Relaxed structures from a DFT study of one Ni atom on free-standing monolayer 1T-PtS2 with two S vacancies, one in each face and as close as they can be

They can include metastable forms and reference structures, such as a clean host or a free molecule. Learned potentials proposed many of the starting structures, and made any amorphous part.

A slab (NiPt16S30, net moment 2 μB), relaxed in r2SCAN+rVV10:
47
Lattice="14.0943 0 0 -7.0471 12.206 0 0 0 16" pbc="T T F"
S 0.885 2.494 6.479
S 4.449 2.548 6.636
S 11.484 2.51 6.642
S -0.899 5.625 6.556
S 2.67 5.617 6.598
S 0.905 8.67 6.613
S 7.956 2.548 6.692
S 6.198 5.662 6.696
S 9.652 5.672 6.667
S -2.684 8.691 6.674
S 4.478 8.708 6.722
S -4.526 11.672 6.676
S -0.921 11.711 6.66
S 2.794 11.696 6.697
S 7.849 8.822 6.761
Pt 7.457 11.198 7.312
Pt -0.788 1.431 7.743
Pt 2.591 1.509 7.751
Pt -2.635 4.592 7.837
Pt 0.872 4.553 7.757
Pt -0.878 7.648 7.844
Pt 6.159 1.533 7.92
Pt 9.771 1.528 7.93
Pt 4.402 4.576 7.877
Pt 7.939 4.6 7.934
Pt 2.667 7.651 7.871
Pt -2.697 10.695 7.941
Pt 0.917 10.702 7.861
Pt -4.427 7.703 7.965
Pt 6.175 7.671 8.011
Pt 4.546 10.716 8
S -0.847 3.496 8.972
S 2.587 3.522 9.033
S 4.313 0.548 9.131
S 7.961 0.515 9.139
S 11.623 0.532 9.137
S 9.731 3.581 9.145
S -2.626 6.603 9.091
S 0.871 6.585 9.062
S -0.839 9.681 9.106
S 2.605 9.651 9.149
S 6.162 3.571 9.159
S 4.383 6.586 9.15
S 7.944 6.628 9.215
S -4.166 9.546 9.451
S 5.999 9.544 9.49
Ni 7.972 10.491 9.521

A slab (NiPt16S30), relaxed in r2SCAN+rVV10:
47
Lattice="14.0943 0 0 -7.0471 12.206 0 0 0 16" pbc="T T F"
S 4.475 2.582 6.616
S 2.652 5.55 6.589
S -0.893 5.587 6.646
S -2.656 8.659 6.599
S 0.872 8.657 6.577
S 4.448 8.695 6.619
S -4.443 11.703 6.604
S -0.879 11.719 6.619
S 2.667 11.714 6.625
S 0.787 2.337 6.669
S 11.539 2.485 6.728
S 7.949 2.568 6.669
S 6.164 5.612 6.688
S 9.714 5.571 6.669
S 7.896 8.756 6.669
Pt 13.092 0.845 7.429
Pt 2.645 1.46 7.814
Pt -0.891 7.65 7.849
Pt 2.65 7.632 7.814
Pt -2.667 10.693 7.836
Pt 0.888 10.686 7.85
Pt 6.169 1.532 7.895
Pt 9.709 1.53 7.908
Pt 0.868 4.625 7.881
Pt 4.399 4.571 7.901
Pt 7.936 4.597 7.923
Pt -4.423 7.673 7.86
Pt 6.184 7.699 7.909
Pt 4.392 10.692 7.932
Pt -6.206 10.861 7.866
Pt -2.603 4.558 7.954
Ni 0.414 2.144 8.922
S 11.532 0.485 9.046
S 4.377 0.506 9.098
S 7.937 0.497 9.126
S 0.9 6.638 9.061
S 4.395 6.638 9.109
S -2.665 6.666 9.111
S 7.939 6.658 9.149
S 2.613 9.623 9.081
S -4.386 9.692 9.118
S -0.886 9.67 9.1
S 6.198 9.788 9.115
S 2.575 3.492 9.17
S 6.164 3.568 9.16
S 9.7 3.556 9.173
S -0.82 3.893 9.423

A slab (NiPt16S30, net moment 2 μB), relaxed in r2SCAN+rVV10:
47
Lattice="14.0943 0 0 -7.0471 12.206 0 0 0 16" pbc="T T F"
Pt 6.208 11.986 6.694
S 4.402 2.588 6.809
S 7.922 2.592 6.802
S 11.443 2.582 6.783
S -0.887 5.614 6.779
S 2.623 5.596 6.79
S 6.149 5.645 6.817
S 9.669 5.637 6.787
S -2.643 8.681 6.766
S 0.89 8.686 6.761
S 4.43 8.735 6.801
S 7.918 8.727 6.838
S -4.432 11.739 6.781
S -0.875 11.748 6.775
S 2.689 11.762 6.79
S 0.743 2.428 6.897
Pt 2.589 1.518 8.02
Pt 6.152 1.564 8.045
Pt 9.716 1.58 8.043
Pt -2.649 4.61 8.03
Pt 0.844 4.573 8.037
Pt -4.409 7.676 8.028
Pt -0.875 7.665 8.012
Pt 2.653 7.668 8.006
Pt -6.128 10.737 8.032
Pt -2.641 10.72 8.009
Pt 0.902 10.728 8.009
Ni -0.972 1.697 8.104
Pt 4.378 4.595 8.058
Pt 7.916 4.623 8.053
Pt 6.174 7.703 8.058
Pt 4.432 10.772 8.064
S 0.887 6.642 9.249
S 4.367 0.535 9.268
S 7.936 0.549 9.272
S 11.526 0.603 9.269
S 2.592 3.537 9.285
S -0.916 3.583 9.299
S 6.156 3.595 9.306
S 9.685 3.61 9.29
S -2.645 6.661 9.263
S 4.401 6.656 9.273
S 7.93 6.663 9.302
S -4.373 9.713 9.285
S -0.866 9.701 9.254
S 2.631 9.689 9.27
S 6.197 9.788 9.285

A slab (NiPt16S30), relaxed in r2SCAN+rVV10:
47
Lattice="14.0943 0 0 -7.0471 12.206 0 0 0 16" pbc="T T F"
S -2.646 8.635 6.549
S -4.443 11.726 6.483
S 4.397 2.576 6.619
S 2.627 5.556 6.581
S 0.884 8.674 6.569
S 7.914 8.713 6.637
S 4.476 8.79 6.626
S -0.876 11.725 6.588
S 0.768 2.427 6.687
S 7.968 2.561 6.699
S 9.709 5.532 6.673
S -0.907 5.564 6.667
S 6.181 5.624 6.659
S 2.686 11.76 6.718
S 11.596 2.374 6.998
Pt 13.525 0.717 7.356
Pt 2.598 1.516 7.739
Pt -4.406 7.639 7.829
Pt -0.88 7.648 7.828
Pt 2.663 7.656 7.786
Pt -2.682 10.696 7.764
Pt -6.183 10.784 7.756
Pt 6.132 1.536 7.869
Pt 0.857 4.558 7.896
Pt 4.39 4.584 7.87
Pt 7.923 4.594 7.937
Pt 6.19 7.709 7.888
Pt 0.881 10.696 7.854
Pt -2.619 4.602 8.011
Pt 4.465 10.782 7.967
Pt 9.649 1.505 8.054
S 4.32 0.495 9.037
S -4.433 9.712 8.995
S 2.616 3.498 9.088
S 6.133 3.569 9.147
S -2.656 6.688 9.101
S 0.921 6.668 9.056
S 4.399 6.652 9.075
S 7.937 6.661 9.136
S 2.587 9.617 9.104
S -0.919 9.678 9.059
S 6.238 9.801 9.103
S 7.828 0.494 9.154
Ni 12.468 1.973 9.165
S 9.661 3.6 9.267
S 11.13 0.312 9.517
S -0.817 3.955 9.461

A slab (NiPt16S30, net moment 2 μB), relaxed in r2SCAN+rVV10:
47
Lattice="14.0943 0 0 -7.0471 12.206 0 0 0 16" pbc="T T F"
S 7.794 2.577 6.543
S 6.091 5.596 6.543
S 4.409 2.55 6.588
S 11.327 2.628 6.595
S -0.931 5.591 6.637
S 2.557 5.566 6.614
S 9.651 5.614 6.58
S -2.67 8.658 6.56
S 0.868 8.669 6.592
S 4.386 8.722 6.626
S 7.886 8.656 6.576
S -4.508 11.719 6.571
S -0.881 11.709 6.608
S 2.783 11.73 6.73
S 0.751 2.426 6.767
Pt 2.601 1.535 7.77
Pt 9.597 1.606 7.804
Pt 4.347 4.571 7.835
Pt 7.854 4.595 7.8
Pt 2.618 7.645 7.843
Pt 6.144 7.631 7.825
Pt -0.907 7.658 7.834
Pt 9.651 7.656 7.817
Pt -2.696 10.698 7.8
Pt 7.866 10.704 7.827
Pt 6.125 1.529 7.859
Pt 0.812 4.548 7.895
Pt 11.376 4.642 7.891
Pt 0.903 10.703 7.853
Pt 4.505 10.665 8.038
Pt -0.03 0.948 8.343
Ni 11.894 2.163 8.651
S -4.46 9.703 9.018
S 4.332 0.502 9.072
S 7.934 0.531 9.103
S 2.602 3.52 9.093
S 6.118 3.582 9.079
S 9.59 3.599 9.116
S 0.847 6.638 9.094
S 4.377 6.614 9.075
S 7.894 6.614 9.062
S -2.683 6.692 9.106
S 6.251 9.591 9.13
S -0.908 9.697 9.06
S 2.617 9.655 9.11
S -0.929 3.78 9.331
S 12.205 0.202 9.457

A slab (NiPt16S30, net moment 2 μB), relaxed in r2SCAN+rVV10:
47
Lattice="14.0943 0 0 -7.0471 12.206 0 0 0 16" pbc="T T F"
S 0.847 2.495 6.715
S 11.436 2.542 6.739
S 4.457 2.607 6.717
S -0.892 5.609 6.694
S 2.645 5.62 6.729
S -2.666 8.68 6.694
S 0.887 8.684 6.694
S 7.889 8.684 6.74
S -4.493 11.744 6.715
S -0.888 11.738 6.729
S 7.936 2.573 6.771
S 6.167 5.637 6.771
S 9.683 5.625 6.755
S 4.444 8.732 6.76
S 2.708 11.739 6.76
Pt 2.615 1.544 7.932
Pt 0.864 4.574 7.936
Pt -0.888 7.659 7.93
Pt -2.684 10.718 7.936
Pt 9.712 1.55 8.023
Pt 13.237 1.476 8.002
Pt 6.158 1.555 7.998
Pt -2.637 4.587 7.973
Pt 4.396 4.606 7.998
Pt 7.929 4.612 8.011
Pt -4.422 7.68 7.973
Pt 2.652 7.675 7.957
Pt 6.169 7.687 8.023
Pt 0.896 10.716 7.957
Pt 7.867 10.777 8.002
Pt 4.455 10.743 8.056
S 4.354 0.529 9.209
S 7.929 0.525 9.24
S -0.868 3.548 9.177
S 2.605 3.557 9.209
S -2.636 6.65 9.199
S 0.866 6.636 9.181
S 4.389 6.655 9.24
S -4.438 9.732 9.177
S -0.897 9.69 9.181
S 2.618 9.683 9.212
S 11.508 0.533 9.262
Ni 0.925 0.568 9.306
S 6.159 3.59 9.252
S 9.702 3.594 9.254
S 7.934 6.656 9.254
S 6.186 9.75 9.262

A slab (NiPt16S30), relaxed in r2SCAN+rVV10:
47
Lattice="14.0943 0 0 -7.0471 12.206 0 0 0 16" pbc="T T F"
S 0.82 2.447 6.715
S 11.409 2.494 6.74
S 4.43 2.56 6.717
S -0.92 5.561 6.694
S 2.617 5.572 6.73
S -2.693 8.633 6.694
S 0.86 8.637 6.694
S 7.862 8.637 6.74
S -4.52 11.697 6.715
S -0.915 11.69 6.73
S 7.909 2.526 6.771
S 6.14 5.591 6.772
S 9.656 5.577 6.755
S 4.416 8.685 6.761
S 2.681 11.692 6.761
Pt 2.588 1.497 7.932
Pt 0.837 4.527 7.936
Pt -0.915 7.612 7.929
Pt -2.711 10.671 7.936
Pt 13.209 1.428 8.001
Pt 6.131 1.508 7.999
Pt 9.685 1.502 8.023
Pt 11.43 4.54 7.973
Pt 4.369 4.559 7.999
Pt 7.901 4.564 8.011
Pt 2.624 7.627 7.957
Pt 6.141 7.64 8.024
Pt 9.645 7.633 7.973
Pt 0.868 10.669 7.957
Pt 7.839 10.73 8.002
Pt 4.428 10.696 8.057
S 4.327 0.481 9.209
S 7.902 0.477 9.24
S -0.895 3.501 9.177
S 2.578 3.51 9.209
S -2.663 6.602 9.199
S 0.838 6.588 9.181
S 4.362 6.608 9.24
S -0.925 9.642 9.181
S 2.59 9.635 9.213
S -4.465 9.684 9.177
Ni 0.897 0.521 9.306
S 11.481 0.486 9.262
S 6.132 3.543 9.253
S 9.675 3.546 9.255
S 7.907 6.609 9.255
S 6.159 9.703 9.263

A slab (NiPt16S30, net moment 2 μB), relaxed in r2SCAN+rVV10:
47
Lattice="14.0943 0 0 -7.0471 12.206 0 0 0 16" pbc="T T F"
S 0.732 2.518 6.735
S 4.361 2.559 6.728
S 11.425 2.575 6.707
S -0.948 5.615 6.712
S 2.576 5.6 6.728
S 6.099 5.594 6.745
S 9.622 5.612 6.737
S 7.844 8.636 6.712
S -2.715 8.662 6.696
S 0.828 8.665 6.693
S 4.372 8.685 6.731
S -4.553 11.728 6.712
S -0.944 11.716 6.725
S 2.659 11.724 6.716
S 7.873 2.546 6.751
Pt 2.523 1.541 7.935
Ni 13.083 1.683 7.903
Pt -0.941 7.655 7.946
Pt -2.738 10.703 7.94
Pt 0.851 10.704 7.942
Pt 6.1 1.53 7.992
Pt 9.684 1.548 7.965
Pt 0.793 4.575 7.96
Pt 4.326 4.576 7.99
Pt 7.867 4.583 7.987
Pt 11.401 4.591 7.973
Pt 6.104 7.641 7.989
Pt 9.625 7.648 7.97
Pt 2.59 7.653 7.954
Pt 4.409 10.716 7.979
Pt 7.836 10.668 7.965
S 11.589 0.562 9.107
S 4.288 0.523 9.196
S 7.907 0.519 9.21
S 2.537 3.545 9.211
S -0.936 3.583 9.224
S 6.1 3.565 9.237
S 9.648 3.568 9.223
S -2.696 6.644 9.213
S 0.815 6.636 9.199
S 4.332 6.626 9.223
S 7.87 6.623 9.233
S -4.497 9.705 9.158
S -0.944 9.696 9.182
S 2.576 9.679 9.193
S 6.117 9.703 9.216
Pt 0.588 0.605 9.307

A slab (NiPt16S30, net moment 2 μB), relaxed in r2SCAN+rVV10:
47
Lattice="14.0943 0 0 -7.0471 12.206 0 0 0 16" pbc="T T F"
Pt 6.442 11.583 6.693
S 0.911 2.488 6.783
S 4.45 2.511 6.808
S 7.971 2.494 6.818
S 11.524 2.485 6.84
S 9.724 5.546 6.788
S -0.843 5.568 6.768
S 2.696 5.565 6.777
S 6.213 5.555 6.802
S -2.621 8.622 6.779
S 0.927 8.625 6.763
S 4.491 8.645 6.791
S 7.964 8.609 6.781
S -0.881 11.671 6.791
S 2.74 11.666 6.803
S -4.565 11.627 6.896
Pt -0.807 1.522 8.032
Pt 2.618 1.474 8.021
Pt -2.597 4.541 8.03
Pt 0.923 4.55 8.011
Pt 4.438 4.537 8.046
Pt -4.373 7.598 8.03
Pt -0.839 7.607 8.014
Pt 2.701 7.614 8.011
Pt 6.234 7.615 8.043
Pt -2.657 10.642 8.037
Pt 0.927 10.661 8.008
Pt 6.176 1.486 8.058
Pt 9.765 1.487 8.059
Pt 7.968 4.535 8.054
Ni -6.057 10.508 8.102
Pt 4.506 10.65 8.065
S 4.368 0.467 9.285
S 7.972 0.474 9.274
S 11.582 0.463 9.287
S 2.655 3.506 9.27
S 6.199 3.525 9.307
S 9.743 3.528 9.303
S -0.816 3.553 9.287
S -2.594 6.577 9.264
S 0.929 6.596 9.256
S 4.451 6.59 9.273
S 7.976 6.574 9.29
S -4.395 9.613 9.298
S -0.845 9.644 9.25
S 2.667 9.631 9.272
S 6.293 9.671 9.27
